Relaxed structures: Fm-3m TbAs(100) on Fm-3m SrS(100)

1 cell of TbAs(100) on 1 of SrS(100), with [01-1] along [011]; the film is strained by +3.5% and +3.5% in the plane and −0.9% along its normal. The learned potential PET-MAD placed the film on the substrate, for up to three pairs of terminations. DFT then relaxed up to 6 Å on each side of the interface, with the rest of the substrate held and the rest of the film rigid, and the same atoms of each slab alone.

The interface (4 As, 6 S, 6 Sr and 4 Tb atoms), relaxed in r2SCAN+rVV10:
20
Lattice="4.2603 0 0 0 4.2603 0 0 0 40.32" pbc="T T F"
S 0.004 0.003 6.833
Sr 2.134 2.133 6.879
Sr 0.005 0.004 9.82
S 2.133 2.134 9.836
S 0 0 12.843
Sr 2.13 2.13 12.843
Sr 0 0 15.855
S 2.13 2.13 15.855
S 4.26 4.259 18.845
Sr 2.13 2.129 18.874
Sr 4.26 4.257 21.84
S 2.13 2.127 21.907
Tb 2.132 2.126 24.817
As 0.001 4.256 24.843
As 2.133 2.125 27.708
Tb 0.003 4.255 27.714
Tb 2.136 2.125 30.615
As 0.001 4.253 30.585
Tb 0.001 4.256 33.375
As 2.134 2.124 33.513

The strained slab of Fm-3m TbAs(100) alone (4 As and 4 Tb atoms), relaxed in r2SCAN+rVV10:
8
Lattice="4.2603 0 0 0 4.2603 0 0 0 22.4" pbc="T T F"
As 0.004 4.248 6.849
Tb 2.13 2.123 6.993
Tb 0.004 4.248 9.742
As 2.131 2.12 9.786
As 0.002 4.245 12.623
Tb 2.138 2.117 12.653
Tb 0.003 4.248 15.413
As 2.136 2.116 15.551
